Relaxed crystal structures

Hf2Te3 (R3m), relaxed in r2SCAN+rVV10:
{"group": "R3m", "cell": {"a": 4.146, "c": 29.387}, "sites": [["Hf", "3a", 0, 0, 0.7237], ["Hf", "3a", 0, 0, 0.6131], ["Te", "3a", 0, 0, 0.0017], ["Te", "3a", 0, 0, 0.4453], ["Te", "3a", 0, 0, 0.2248]]}

Hf2Au3 (I4/mmm), relaxed in r2SCAN+rVV10:
{"group": "I4/mmm", "cell": {"a": 3.482, "c": 15.327}, "sites": [["Hf", "4e", 0, 0, 0.3932], ["Au", "2a", 0, 0, 0], ["Au", "4e", 0, 0, 0.1998]]}

Hf2As3 (P4/nmm), relaxed in r2SCAN+rVV10:
{"group": "P4/nmm", "origin": 1, "cell": {"a": 3.727, "c": 14.053}, "sites": [["Hf", "2c", 0, 0.5, 0.151], ["Hf", "2c", 0, 0.5, 0.5852], ["As", "2a", 0, 0, 0], ["As", "2c", 0, 0.5, 0.3884], ["As", "2c", 0, 0.5, 0.782]]}

Hf2As3 (P4/nmm), relaxed in r2SCAN:
{"group": "P4/nmm", "origin": 1, "cell": {"a": 3.74, "c": 14.139}, "sites": [["Hf", "2c", 0, 0.5, 0.1503], ["Hf", "2c", 0, 0.5, 0.586], ["As", "2a", 0, 0, 0], ["As", "2c", 0, 0.5, 0.3901], ["As", "2c", 0, 0.5, 0.7825]]}

Hf2Sb3 (P4/nmm), relaxed in r2SCAN+rVV10:
{"group": "P4/nmm", "origin": 1, "cell": {"a": 4.03, "c": 14.554}, "sites": [["Hf", "2c", 0, 0.5, 0.156], ["Hf", "2c", 0, 0.5, 0.5687], ["Sb", "2a", 0, 0, 0], ["Sb", "2c", 0, 0.5, 0.37], ["Sb", "2c", 0, 0.5, 0.7739]]}

Hf2Si3 (Pmmn), relaxed in r2SCAN+rVV10:
{"group": "Pmmn", "origin": 2, "cell": {"a": 3.678, "b": 3.655, "c": 12.182}, "sites": [["Hf", "2a", 0.25, 0.25, 0.1723], ["Hf", "2b", 0.25, 0.75, 0.4152], ["Si", "2b", 0.25, 0.75, 0.0002], ["Si", "2a", 0.25, 0.25, 0.7643], ["Si", "2b", 0.25, 0.75, 0.6373]]}

Hf2Ge3 (Pmmn), relaxed in r2SCAN+rVV10:
{"group": "Pmmn", "origin": 2, "cell": {"a": 3.778, "b": 3.756, "c": 12.531}, "sites": [["Hf", "2a", 0.25, 0.25, 0.1723], ["Hf", "2b", 0.25, 0.75, 0.4121], ["Ge", "2b", 0.25, 0.75, 0.0011], ["Ge", "2a", 0.25, 0.25, 0.7708], ["Ge", "2b", 0.25, 0.75, 0.6274]]}

Hf2Si3 (I-4m2), relaxed in r2SCAN+rVV10:
{"group": "I-4m2", "cell": {"a": 3.663, "c": 24.383}, "sites": [["Hf", "4f", 0, 0.5, 0.086], ["Hf", "4e", 0, 0, 0.2079], ["Si", "2a", 0, 0, 0], ["Si", "2b", 0, 0, 0.5], ["Si", "4f", 0, 0.5, 0.8821], ["Si", "4e", 0, 0, 0.319]]}
